Relaxed point defects in SrNb2Se4 (P212121)

Each is one defect in a periodic cell, named by the atoms that it adds and removes. Nearby atoms may have rearranged, and its site needn't be the most stable one. Unless it was free, the lattice is the bulk crystal's, which may come from another functional.

Nb in place of one Se atom (Nb33Se63Sr16, charge -2, atomic moments summing to 1.8 μB), relaxed in r2SCAN+rVV10:
112
Lattice="-14.0728 0 0 -7.0364 12.2168 0 0 0 -15.4773" pbc="T T T"
Sr -14.888 2.742 -15.445
Sr -7.996 2.737 -15.443
Sr -11.442 6.305 -15.436
Sr -14.902 8.782 -15.424
Sr -7.986 8.777 -15.421
Nb -11.411 3.685 -13.449
Se -9.713 1.527 -13.279
Se -2.632 1.544 -13.269
Se -13.152 1.569 -13.294
Se -6.173 1.559 -13.278
Se -4.397 4.54 -13.262
Se -16.713 7.633 -13.268
Se -13.174 7.569 -13.284
Se -9.708 7.551 -13.266
Se -6.172 7.645 -13.281
Se -18.467 10.643 -13.285
Se -11.428 10.635 -13.296
Se -14.964 10.781 -13.271
Se -7.927 10.783 -13.273
Se -14.931 4.654 -13.21
Se -7.984 4.65 -13.211
Nb -11.455 6.465 -11.652
Nb -13.201 9.671 -11.654
Nb -11.451 0.481 -11.605
Nb -7.913 0.538 -11.576
Nb -4.413 0.502 -11.633
Nb -0.871 0.547 -11.587
Nb -6.175 3.598 -11.606
Nb -2.641 3.564 -11.585
Nb -14.955 6.648 -11.584
Nb -7.91 6.642 -11.581
Nb -4.42 6.624 -11.616
Nb -9.676 9.648 -11.632
Nb -16.71 9.674 -11.62
Nb -6.172 9.701 -11.641
Nb -9.617 3.521 -11.477
Nb -13.246 3.58 -11.51
Se -2.66 1.467 -9.953
Se -6.139 1.599 -9.96
Se -4.402 4.586 -9.956
Se -16.735 7.613 -9.96
Se -9.73 7.564 -9.979
Se -13.153 7.687 -9.989
Se -6.153 7.737 -9.962
Se -18.475 10.665 -9.961
Se -14.934 10.68 -9.962
Se -11.439 10.671 -9.992
Se -7.941 10.696 -9.963
Se -9.689 1.406 -9.886
Se -13.192 1.56 -9.915
Se -11.423 4.542 -9.9
Se -7.861 4.644 -9.853
Se -15.04 4.656 -9.854
Sr -13.188 5.744 -7.8
Sr -6.092 5.794 -7.762
Sr -9.687 9.523 -7.755
Sr -20.238 11.793 -7.772
Sr -13.178 11.844 -7.79
Sr -9.641 3.445 -7.713
Sr -2.655 3.425 -7.715
Sr -16.681 9.561 -7.724
Se -13.21 1.579 -5.551
Se -11.431 4.588 -5.569
Se -9.649 1.462 -5.538
Se -2.63 1.469 -5.511
Se -6.151 1.592 -5.529
Se -14.954 4.608 -5.536
Se -7.89 4.619 -5.533
Se -4.392 4.59 -5.524
Se -16.703 7.589 -5.519
Se -9.661 7.589 -5.526
Se -13.193 7.708 -5.541
Se -6.164 7.716 -5.506
Se -18.464 10.689 -5.538
Se -14.933 10.712 -5.527
Se -11.423 10.706 -5.537
Se -7.928 10.701 -5.521
Nb -11.419 2.538 -3.921
Nb -4.38 2.544 -3.873
Nb -14.954 2.572 -3.875
Nb -7.915 2.575 -3.878
Nb -16.713 5.606 -3.857
Nb -13.17 5.625 -3.903
Nb -9.681 5.596 -3.882
Nb -6.134 5.633 -3.869
Nb -18.452 8.657 -3.872
Nb -14.946 8.674 -3.866
Nb -11.418 8.656 -3.888
Nb -7.931 8.675 -3.851
Nb -20.217 11.727 -3.885
Nb -16.708 11.701 -3.867
Nb -13.173 11.736 -3.873
Nb -9.677 11.709 -3.846
Se -11.437 4.512 -2.28
Se -9.671 1.538 -2.232
Se -2.618 1.546 -2.194
Se -13.185 1.555 -2.243
Se -6.166 1.561 -2.211
Se -4.395 4.534 -2.213
Se -14.927 4.658 -2.23
Se -7.908 4.656 -2.227
Se -16.693 7.649 -2.196
Se -13.169 7.645 -2.221
Se -9.697 7.623 -2.202
Se -6.161 7.669 -2.201
Se -18.47 10.648 -2.221
Se -11.439 10.639 -2.214
Se -14.936 10.752 -2.214
Se -7.899 10.753 -2.205
Sr -11.438 0.441 -0.036
Sr -4.403 0.419 -0.017
Sr -4.4 6.51 -0.015

Se in place of one Sr atom (Nb32Se65Sr15, charge -2), relaxed in r2SCAN+rVV10:
112
Lattice="-14.0728 0 0 -7.0364 12.2168 0 0 0 -15.4773" pbc="T T T"
Sr -14.96 2.606 -15.452
Se -7.917 4.921 -15.475
Sr -7.924 8.589 -15.464
Sr -14.958 8.717 -15.438
Se -13.164 1.499 -13.284
Se -2.676 1.481 -13.274
Se -14.964 4.6 -13.265
Se -16.757 7.57 -13.281
Se -13.154 7.585 -13.296
Se -18.467 10.636 -13.27
Se -11.426 10.633 -13.273
Se -14.967 10.749 -13.264
Se -7.93 10.687 -13.267
Se -9.619 1.55 -13.195
Se -6.225 1.572 -13.211
Se -11.401 4.48 -13.193
Se -4.419 4.482 -13.193
Se -9.653 7.595 -13.165
Se -6.183 7.613 -13.179
Se -7.927 4.622 -12.984
Nb -11.422 0.486 -11.6
Nb -4.446 0.484 -11.606
Nb -0.876 0.486 -11.623
Nb -13.215 3.544 -11.61
Nb -2.627 3.514 -11.591
Nb -14.949 6.602 -11.62
Nb -11.454 6.576 -11.568
Nb -4.409 6.579 -11.567
Nb -16.711 9.624 -11.62
Nb -13.207 9.653 -11.644
Nb -9.683 9.65 -11.574
Nb -6.161 9.681 -11.598
Nb -7.911 0.5 -11.547
Nb -9.695 3.51 -11.487
Nb -6.148 3.542 -11.505
Nb -7.909 6.65 -11.449
Se -2.645 1.427 -9.965
Se -13.204 1.557 -9.966
Se -16.697 7.561 -9.954
Se -13.213 7.687 -9.971
Se -18.449 10.661 -9.955
Se -11.463 10.661 -9.956
Se -9.691 1.412 -9.876
Se -6.145 1.542 -9.887
Se -11.484 4.546 -9.898
Se -4.345 4.545 -9.899
Se -14.957 4.567 -9.948
Se -9.735 7.594 -9.872
Se -6.106 7.736 -9.885
Se -14.963 10.63 -9.95
Se -7.917 10.694 -9.941
Se -7.925 4.562 -9.825
Sr -6.107 5.723 -7.777
Sr -13.235 5.758 -7.763
Sr -20.197 11.821 -7.772
Sr -13.237 11.756 -7.759
Sr -9.71 3.421 -7.69
Sr -2.588 3.361 -7.713
Sr -16.723 9.516 -7.702
Sr -9.671 9.618 -7.71
Se -9.683 1.412 -5.576
Se -6.147 1.554 -5.592
Se -11.493 4.558 -5.584
Se -7.91 4.608 -5.629
Se -4.352 4.555 -5.586
Se -9.694 7.61 -5.588
Se -6.139 7.741 -5.594
Se -2.614 1.432 -5.51
Se -13.219 1.558 -5.523
Se -14.953 4.57 -5.521
Se -16.683 7.564 -5.507
Se -13.222 7.695 -5.514
Se -18.462 10.699 -5.526
Se -14.961 10.67 -5.493
Se -11.444 10.701 -5.529
Se -7.908 10.722 -5.529
Nb -7.925 2.536 -3.973
Nb -9.715 5.608 -3.976
Nb -6.113 5.64 -3.991
Nb -11.409 2.507 -3.919
Nb -4.398 2.507 -3.92
Nb -16.711 5.571 -3.865
Nb -13.193 5.603 -3.886
Nb -18.446 8.651 -3.895
Nb -11.433 8.655 -3.897
Nb -7.924 8.667 -3.917
Nb -20.218 11.707 -3.863
Nb -13.185 11.737 -3.875
Nb -14.96 2.539 -3.848
Nb -14.962 8.641 -3.824
Nb -16.717 11.707 -3.845
Nb -9.679 11.677 -3.844
Se -7.908 4.643 -2.48
Se -9.611 1.578 -2.255
Se -6.218 1.592 -2.273
Se -11.423 4.507 -2.295
Se -4.43 4.504 -2.294
Se -9.677 7.617 -2.286
Se -6.155 7.637 -2.296
Se -13.159 1.526 -2.207
Se -2.672 1.506 -2.194
Se -14.943 4.619 -2.204
Se -16.751 7.594 -2.175
Se -13.153 7.615 -2.189
Se -18.474 10.634 -2.202
Se -11.45 10.636 -2.207
Se -14.941 10.743 -2.191
Se -7.905 10.697 -2.204
Sr -11.22 0.465 -0.02
Sr -4.625 0.463 -0.021
Sr -11.166 6.31 -0.006
Sr -4.669 6.313 -0.008

Se in place of one Sr atom (Nb32Se65Sr15, charge -4), relaxed in r2SCAN+rVV10:
112
Lattice="-14.0728 0 0 -7.0364 12.2168 0 0 0 -15.4773" pbc="T T T"
Sr -10.887 0.484 -15.465
Sr -4.942 0.491 -15.471
Sr -7.924 8.798 -15.45
Sr -14.949 9.254 -15.459
Sr -14.957 2.558 -15.445
Se -13.122 1.527 -13.274
Se -2.712 1.509 -13.261
Se -14.967 4.641 -13.275
Se -9.689 7.622 -13.28
Se -6.144 7.643 -13.29
Se -13.226 7.691 -13.264
Se -7.923 10.774 -13.273
Se -11.393 4.526 -13.232
Se -4.426 4.532 -13.231
Se -7.928 4.57 -13.217
Se -16.684 7.677 -13.249
Se -18.416 10.688 -13.215
Se -11.472 10.689 -13.218
Se -9.589 1.569 -13.051
Se -6.246 1.591 -13.066
Se -14.965 10.764 -12.962
Nb -0.873 0.546 -11.615
Nb -13.206 3.586 -11.621
Nb -2.638 3.553 -11.601
Nb -14.948 6.631 -11.58
Nb -11.462 6.623 -11.61
Nb -7.908 6.621 -11.609
Nb -4.397 6.629 -11.605
Nb -9.666 9.674 -11.61
Nb -6.166 9.706 -11.629
Nb -11.428 0.53 -11.527
Nb -4.434 0.532 -11.528
Nb -9.664 3.591 -11.492
Nb -6.178 3.626 -11.516
Nb -16.724 9.646 -11.483
Nb -13.189 9.677 -11.505
Nb -7.906 0.555 -11.37
Se -9.68 7.594 -9.973
Se -6.161 7.725 -9.975
Se -7.916 10.712 -9.962
Se -2.618 1.49 -9.933
Se -13.217 1.623 -9.948
Se -14.967 4.575 -9.947
Se -11.474 4.611 -9.923
Se -4.358 4.615 -9.925
Se -7.918 4.662 -9.868
Se -16.721 7.548 -9.901
Se -13.18 7.67 -9.914
Se -18.513 10.684 -9.9
Se -11.379 10.677 -9.905
Se -9.729 1.516 -9.789
Se -6.106 1.673 -9.802
Se -14.963 10.645 -9.79
Sr -13.256 5.7 -7.752
Sr -6.096 5.792 -7.768
Sr -13.146 11.813 -7.788
Sr -20.264 11.888 -7.773
Sr -2.654 3.44 -7.69
Sr -9.68 3.571 -7.687
Sr -16.777 9.534 -7.685
Sr -9.613 9.517 -7.718
Se -9.703 1.5 -5.668
Se -6.138 1.648 -5.675
Se -14.949 10.704 -5.669
Se -11.452 4.651 -5.55
Se -7.904 4.694 -5.581
Se -16.749 7.54 -5.562
Se -13.157 7.687 -5.575
Se -18.536 10.696 -5.582
Se -11.386 10.691 -5.585
Se -2.598 1.467 -5.537
Se -13.242 1.615 -5.547
Se -14.967 4.598 -5.493
Se -4.391 4.638 -5.544
Se -9.659 7.604 -5.497
Se -6.178 7.725 -5.509
Se -7.915 10.717 -5.519
Nb -11.428 2.568 -3.968
Nb -7.928 2.606 -4.015
Nb -4.382 2.559 -3.963
Nb -14.965 8.646 -4.005
Nb -16.734 11.737 -4.009
Nb -13.171 11.772 -4.025
Nb -13.19 5.644 -3.871
Nb -9.662 5.608 -3.86
Nb -6.165 5.634 -3.876
Nb -18.452 8.678 -3.893
Nb -11.43 8.678 -3.891
Nb -9.684 11.718 -3.866
Nb -20.224 11.757 -3.889
Nb -14.967 2.559 -3.838
Nb -16.722 5.613 -3.84
Nb -7.925 8.698 -3.842
Se -14.947 10.731 -2.506
Se -9.63 1.581 -2.401
Se -6.208 1.598 -2.41
Se -18.437 10.712 -2.258
Se -11.494 10.709 -2.255
Se -2.708 1.528 -2.196
Se -13.128 1.555 -2.215
Se -11.431 4.522 -2.248
Se -4.425 4.514 -2.24
Se -14.945 4.638 -2.181
Se -7.91 4.566 -2.24
Se -16.675 7.702 -2.214
Se -13.231 7.714 -2.232
Se -9.692 7.651 -2.187
Se -6.139 7.671 -2.201
Se -7.906 10.785 -2.205
Se -7.911 0.068 -0.039
Sr -11.509 6.468 -0.03
Sr -4.329 6.471 -0.032

Se in place of one Sr atom (Nb32Se65Sr15, charge -3, atomic moments summing to 0.8 μB), relaxed in r2SCAN+rVV10:
112
Lattice="-14.0728 0 0 -7.0364 12.2168 0 0 0 -15.4773" pbc="T T T"
Sr -10.974 0.494 -15.472
Sr -14.957 9.147 -15.454
Sr -14.959 2.576 -15.44
Sr -7.924 8.8 -15.449
Se -13.127 1.536 -13.278
Se -2.706 1.517 -13.266
Se -14.964 4.65 -13.276
Se -9.686 7.628 -13.277
Se -6.145 7.649 -13.286
Se -13.217 7.692 -13.261
Se -7.922 10.779 -13.274
Se -11.394 4.533 -13.234
Se -4.421 4.537 -13.233
Se -7.926 4.579 -13.226
Se -16.692 7.674 -13.248
Se -18.421 10.692 -13.224
Se -11.466 10.691 -13.225
Se -9.59 1.572 -13.079
Se -6.243 1.594 -13.093
Se -14.962 10.767 -12.97
Nb -0.872 0.551 -11.618
Nb -13.205 3.594 -11.624
Nb -2.635 3.561 -11.604
Nb -14.946 6.64 -11.584
Nb -11.46 6.626 -11.611
Nb -7.908 6.625 -11.611
Nb -4.399 6.631 -11.606
Nb -9.665 9.682 -11.613
Nb -6.166 9.713 -11.631
Nb -11.427 0.535 -11.543
Nb -4.433 0.536 -11.543
Nb -9.662 3.593 -11.508
Nb -6.177 3.627 -11.531
Nb -16.731 9.654 -11.498
Nb -13.18 9.685 -11.516
Nb -7.906 0.565 -11.39
Se -13.214 1.628 -9.955
Se -9.679 7.6 -9.975
Se -6.16 7.73 -9.975
Se -7.915 10.721 -9.965
Se -2.619 1.495 -9.943
Se -14.964 4.584 -9.949
Se -11.47 4.613 -9.929
Se -4.359 4.614 -9.931
Se -7.917 4.661 -9.878
Se -16.72 7.556 -9.909
Se -13.18 7.677 -9.92
Se -18.512 10.694 -9.908
Se -11.378 10.688 -9.911
Se -9.727 1.521 -9.808
Se -6.107 1.673 -9.818
Se -14.964 10.657 -9.807
Sr -13.249 5.71 -7.75
Sr -6.098 5.789 -7.771
Sr -13.151 11.817 -7.788
Sr -20.261 11.896 -7.773
Sr -2.65 3.438 -7.696
Sr -9.678 3.569 -7.692
Sr -16.773 9.539 -7.689
Sr -9.611 9.52 -7.72
Se -9.706 1.503 -5.658
Se -6.135 1.65 -5.666
Se -7.905 4.689 -5.577
Se -13.168 7.689 -5.555
Se -18.538 10.691 -5.577
Se -14.949 10.701 -5.65
Se -11.388 10.688 -5.581
Se -2.6 1.472 -5.527
Se -13.238 1.612 -5.533
Se -14.965 4.598 -5.491
Se -11.454 4.642 -5.541
Se -4.389 4.634 -5.538
Se -16.741 7.55 -5.547
Se -9.665 7.601 -5.497
Se -6.178 7.72 -5.508
Se -7.915 10.718 -5.518
Nb -7.927 2.604 -4.007
Nb -14.967 8.65 -3.969
Nb -16.743 11.741 -4.003
Nb -13.162 11.778 -4.019
Nb -11.426 2.563 -3.948
Nb -4.384 2.557 -3.947
Nb -13.192 5.641 -3.864
Nb -9.663 5.604 -3.856
Nb -6.166 5.631 -3.873
Nb -18.457 8.677 -3.886
Nb -11.43 8.679 -3.884
Nb -9.685 11.715 -3.863
Nb -20.224 11.75 -3.883
Nb -14.965 2.562 -3.833
Nb -16.72 5.611 -3.837
Nb -7.927 8.696 -3.844
Se -14.947 10.768 -2.492
Se -9.626 1.572 -2.383
Se -6.211 1.594 -2.392
Se -18.441 10.706 -2.251
Se -11.49 10.705 -2.251
Se -13.137 1.549 -2.207
Se -2.7 1.526 -2.193
Se -11.432 4.523 -2.242
Se -4.424 4.516 -2.237
Se -14.946 4.64 -2.178
Se -7.911 4.567 -2.236
Se -9.689 7.648 -2.189
Se -16.687 7.692 -2.207
Se -13.225 7.707 -2.224
Se -6.147 7.668 -2.202
Se -7.909 10.779 -2.206
Sr -4.866 0.494 0.001
Sr -11.491 6.469 -0.027
Sr -4.353 6.469 -0.028
Se -14.951 12.119 -0.036

Se in place of one Nb atom (Nb31Se65Sr16, charge +1), relaxed in r2SCAN+rVV10:
112
Lattice="-14.0728 0 0 -7.0364 12.2168 0 0 0 -15.4773" pbc="T T T"
Sr -11.399 0.417 -15.47
Sr -14.949 8.796 -15.456
Sr -7.933 8.795 -15.471
Sr -7.896 2.688 -15.445
Se -6.119 1.542 -13.282
Se -2.676 1.526 -13.285
Se -9.63 1.555 -13.274
Se -13.259 1.688 -13.3
Se -4.384 4.53 -13.269
Se -14.994 4.663 -13.263
Se -7.892 4.67 -13.271
Se -16.706 7.564 -13.274
Se -13.195 7.638 -13.263
Se -9.682 7.628 -13.261
Se -6.177 7.587 -13.294
Se -18.409 10.454 -13.329
Se -11.427 10.628 -13.269
Se -7.927 10.762 -13.257
Se -11.407 4.528 -13.238
Se -14.977 10.77 -13.236
Nb -4.402 0.492 -11.62
Nb -7.869 0.577 -11.601
Nb -0.944 0.595 -11.598
Nb -2.642 3.542 -11.601
Nb -9.601 3.569 -11.611
Nb -6.155 3.584 -11.627
Nb -13.258 3.67 -11.607
Nb -14.957 6.624 -11.589
Nb -11.441 6.604 -11.608
Nb -7.914 6.628 -11.595
Nb -4.419 6.6 -11.613
Nb -16.672 9.549 -11.602
Nb -6.16 9.582 -11.633
Nb -13.212 9.695 -11.62
Nb -9.671 9.661 -11.605
Se -19.338 12.209 -11.601
Se -9.663 1.497 -10.024
Se -6.112 1.604 -9.966
Se -11.4 4.564 -9.967
Se -4.398 4.569 -9.953
Se -9.686 7.592 -9.952
Se -13.19 7.704 -9.96
Se -14.968 10.716 -9.964
Se -11.433 10.674 -9.956
Se -2.69 1.475 -9.935
Se -13.307 1.72 -9.89
Se -14.996 4.617 -9.924
Se -7.888 4.605 -9.938
Se -16.726 7.534 -9.927
Se -6.17 7.662 -9.946
Se -18.429 10.496 -9.914
Se -7.915 10.7 -9.95
Sr -13.156 5.722 -7.76
Sr -13.2 11.855 -7.765
Sr -9.626 3.373 -7.732
Sr -2.635 3.434 -7.68
Sr -6.142 5.722 -7.729
Sr -16.629 9.506 -7.652
Sr -9.665 9.547 -7.694
Sr -20.19 11.84 -7.742
Se -9.668 1.455 -5.506
Se -2.626 1.455 -5.524
Se -13.197 1.586 -5.52
Se -6.169 1.59 -5.528
Se -14.944 4.601 -5.523
Se -11.419 4.566 -5.54
Se -7.914 4.597 -5.519
Se -4.396 4.582 -5.524
Se -16.708 7.56 -5.499
Se -9.661 7.565 -5.526
Se -13.207 7.696 -5.535
Se -6.157 7.699 -5.516
Se -18.457 10.685 -5.526
Se -14.941 10.718 -5.506
Se -11.439 10.69 -5.543
Se -7.9 10.707 -5.525
Nb -11.421 2.532 -3.877
Nb -4.385 2.53 -3.891
Nb -14.956 2.56 -3.866
Nb -7.923 2.564 -3.863
Nb -13.168 5.617 -3.886
Nb -9.681 5.588 -3.858
Nb -6.142 5.616 -3.87
Nb -18.455 8.65 -3.868
Nb -11.421 8.639 -3.897
Nb -14.957 8.671 -3.861
Nb -7.924 8.671 -3.868
Nb -20.208 11.726 -3.869
Nb -13.172 11.729 -3.875
Nb -9.68 11.69 -3.867
Nb -16.715 5.585 -3.848
Nb -16.716 11.698 -3.841
Se -13.196 1.544 -2.205
Se -9.666 1.533 -2.2
Se -6.156 1.547 -2.225
Se -2.643 1.514 -2.222
Se -11.44 4.517 -2.224
Se -4.402 4.503 -2.221
Se -7.908 4.644 -2.215
Se -14.927 4.651 -2.227
Se -16.701 7.636 -2.198
Se -9.676 7.635 -2.212
Se -13.189 7.651 -2.225
Se -6.164 7.656 -2.217
Se -18.477 10.635 -2.198
Se -11.436 10.613 -2.234
Se -14.931 10.752 -2.209
Se -7.906 10.752 -2.221
Sr -4.418 0.353 -0.062
Sr -4.411 6.478 -0.064
Sr -15.039 2.71 -0.028
Sr -11.441 6.478 -0.037

Se in place of one Nb atom (Nb31Se65Sr16, charge -1), relaxed in r2SCAN+rVV10:
112
Lattice="-14.0728 0 0 -7.0364 12.2168 0 0 0 -15.4773" pbc="T T T"
Sr -15.004 2.701 -15.459
Sr -7.912 2.681 -15.445
Sr -15.033 8.819 -15.439
Sr -7.848 8.858 -15.427
Sr -11.44 0.348 -15.332
Se -18.402 10.04 -13.831
Se -6.144 1.542 -13.291
Se -9.661 1.565 -13.275
Se -4.395 4.505 -13.296
Se -7.933 4.647 -13.259
Se -16.67 7.479 -13.279
Se -6.227 7.492 -13.293
Se -9.672 7.639 -13.265
Se -13.184 7.663 -13.287
Se -11.42 10.629 -13.27
Se -14.964 10.785 -13.267
Se -2.647 1.515 -13.233
Se -13.271 1.709 -13.189
Se -11.465 4.529 -13.199
Se -14.974 4.651 -13.224
Se -7.933 10.831 -13.237
Nb -6.095 9.578 -11.762
Nb -16.701 9.541 -11.725
Nb -4.44 0.489 -11.626
Nb -7.909 0.574 -11.61
Nb -9.637 3.562 -11.595
Nb -6.167 3.579 -11.628
Nb -2.67 3.557 -11.585
Nb -11.446 6.632 -11.604
Nb -7.939 6.602 -11.585
Nb -4.425 6.561 -11.636
Nb -14.943 6.659 -11.6
Nb -13.211 9.702 -11.63
Nb -9.663 9.667 -11.604
Se -19.394 12.161 -11.589
Nb -0.906 0.65 -11.469
Nb -13.29 3.683 -11.493
Se -9.736 1.478 -10.045
Se -6.158 1.597 -9.97
Se -16.741 7.573 -9.983
Se -6.167 7.679 -10
Se -18.422 10.461 -10.008
Se -15.01 10.701 -10.003
Se -11.434 10.677 -9.96
Se -7.865 10.66 -9.957
Se -2.781 1.466 -9.93
Se -11.401 4.607 -9.943
Se -7.904 4.587 -9.924
Se -4.411 4.559 -9.938
Se -15.06 4.744 -9.937
Se -9.688 7.607 -9.944
Se -13.189 7.731 -9.945
Se -13.642 2.007 -9.429
Sr -9.654 3.355 -7.755
Sr -13.163 5.686 -7.768
Sr -6.128 5.733 -7.761
Sr -13.208 11.84 -7.793
Sr -20.119 11.886 -7.848
Sr -2.477 3.37 -7.722
Sr -16.652 9.506 -7.699
Sr -9.626 9.575 -7.71
Se -4.353 4.573 -5.55
Se -9.645 1.465 -5.505
Se -2.604 1.466 -5.502
Se -13.168 1.583 -5.508
Se -6.143 1.589 -5.528
Se -14.909 4.6 -5.5
Se -11.396 4.575 -5.527
Se -7.897 4.591 -5.529
Se -16.678 7.564 -5.517
Se -9.643 7.579 -5.528
Se -13.172 7.686 -5.531
Se -6.135 7.702 -5.535
Se -18.437 10.702 -5.549
Se -14.923 10.71 -5.526
Se -11.415 10.694 -5.546
Se -7.867 10.732 -5.542
Nb -11.397 2.533 -3.866
Nb -4.364 2.544 -3.881
Nb -7.904 2.561 -3.858
Nb -16.693 5.586 -3.854
Nb -13.141 5.624 -3.864
Nb -9.65 5.601 -3.855
Nb -6.111 5.615 -3.889
Nb -11.396 8.646 -3.887
Nb -18.432 8.664 -3.889
Nb -14.929 8.671 -3.87
Nb -7.9 8.685 -3.882
Nb -20.179 11.735 -3.874
Nb -16.692 11.7 -3.856
Nb -13.151 11.729 -3.88
Nb -9.654 11.696 -3.865
Nb -14.923 2.559 -3.849
Se -13.161 1.538 -2.184
Se -9.662 1.512 -2.187
Se -6.135 1.546 -2.218
Se -2.619 1.521 -2.207
Se -11.401 4.524 -2.212
Se -4.381 4.531 -2.214
Se -7.873 4.648 -2.221
Se -14.909 4.651 -2.208
Se -16.686 7.64 -2.221
Se -13.172 7.666 -2.206
Se -9.637 7.652 -2.199
Se -6.143 7.665 -2.242
Se -11.413 10.63 -2.228
Se -18.449 10.656 -2.221
Se -14.91 10.75 -2.221
Se -7.875 10.756 -2.228
Sr -4.39 0.373 -0.03
Sr -11.418 6.485 -0.016
Sr -4.405 6.569 -0.04

Se in place of one Nb atom (Nb31Se65Sr16, charge -3), relaxed in r2SCAN+rVV10:
112
Lattice="-14.0728 0 0 -7.0364 12.2168 0 0 0 -15.4773" pbc="T T T"
Sr -11.412 6.484 -15.47
Sr -15.003 2.703 -15.434
Sr -7.938 2.671 -15.414
Sr -15.042 8.823 -15.404
Sr -7.841 8.864 -15.405
Sr -11.459 0.344 -15.309
Se -18.399 10.032 -13.855
Se -9.696 1.549 -13.28
Se -6.159 1.537 -13.297
Se -4.401 4.503 -13.297
Se -7.952 4.639 -13.251
Se -16.666 7.466 -13.291
Se -6.231 7.491 -13.284
Se -9.665 7.643 -13.26
Se -13.176 7.654 -13.306
Se -11.409 10.625 -13.277
Se -14.943 10.794 -13.268
Se -2.648 1.517 -13.243
Se -13.242 1.723 -13.201
Se -11.45 4.547 -13.194
Se -14.975 4.664 -13.245
Se -7.916 10.84 -13.238
Nb -6.07 9.586 -11.759
Nb -16.679 9.52 -11.726
Nb -4.446 0.493 -11.636
Nb -7.914 0.554 -11.604
Nb -9.658 3.558 -11.572
Nb -6.176 3.574 -11.63
Nb -2.664 3.56 -11.592
Nb -11.445 6.646 -11.597
Nb -7.938 6.592 -11.575
Nb -4.421 6.56 -11.637
Nb -14.946 6.652 -11.602
Nb -13.198 9.687 -11.638
Nb -9.651 9.676 -11.603
Se -19.38 12.179 -11.606
Nb -0.893 0.669 -11.481
Nb -13.291 3.71 -11.498
Se -6.161 1.597 -9.973
Se -16.737 7.559 -9.976
Se -6.16 7.686 -9.995
Se -18.391 10.479 -10.01
Se -14.986 10.69 -10.01
Se -11.432 10.679 -9.963
Se -7.85 10.677 -9.959
Se -9.716 1.449 -9.943
Se -2.777 1.465 -9.943
Se -11.394 4.617 -9.94
Se -7.906 4.571 -9.914
Se -4.411 4.554 -9.945
Se -15.063 4.747 -9.933
Se -9.682 7.615 -9.937
Se -13.189 7.737 -9.927
Se -13.63 2.013 -9.415
Sr -20.073 11.887 -7.89
Sr -9.67 3.369 -7.771
Sr -13.169 5.672 -7.801
Sr -6.125 5.727 -7.783
Sr -13.234 11.852 -7.821
Sr -2.467 3.366 -7.748
Sr -16.638 9.496 -7.737
Sr -9.622 9.592 -7.729
Se -4.357 4.57 -5.551
Se -18.434 10.696 -5.555
Se -11.422 10.696 -5.553
Se -9.652 1.472 -5.503
Se -2.611 1.47 -5.503
Se -13.171 1.578 -5.513
Se -6.148 1.586 -5.524
Se -14.914 4.596 -5.501
Se -11.406 4.578 -5.521
Se -7.902 4.592 -5.528
Se -16.68 7.568 -5.519
Se -9.649 7.584 -5.533
Se -13.174 7.679 -5.534
Se -6.14 7.695 -5.537
Se -14.926 10.707 -5.527
Se -7.865 10.731 -5.549
Nb -11.406 2.533 -3.863
Nb -4.37 2.543 -3.876
Nb -7.91 2.561 -3.855
Nb -16.695 5.588 -3.855
Nb -13.149 5.623 -3.861
Nb -9.654 5.605 -3.854
Nb -6.116 5.612 -3.887
Nb -11.401 8.649 -3.887
Nb -18.436 8.661 -3.891
Nb -14.93 8.667 -3.87
Nb -7.904 8.685 -3.884
Nb -20.182 11.731 -3.879
Nb -16.695 11.699 -3.859
Nb -13.156 11.727 -3.879
Nb -9.656 11.694 -3.87
Nb -14.927 2.555 -3.849
Se -13.166 1.532 -2.184
Se -9.67 1.508 -2.185
Se -6.143 1.545 -2.213
Se -2.621 1.517 -2.203
Se -11.408 4.528 -2.21
Se -4.384 4.535 -2.21
Se -14.915 4.644 -2.207
Se -7.879 4.643 -2.216
Se -16.69 7.642 -2.219
Se -13.174 7.666 -2.2
Se -9.64 7.657 -2.196
Se -6.147 7.664 -2.239
Se -11.415 10.634 -2.227
Se -18.451 10.657 -2.225
Se -14.916 10.744 -2.22
Se -7.876 10.753 -2.23
Sr -4.4 0.38 -0.012
Sr -4.403 6.576 -0.02
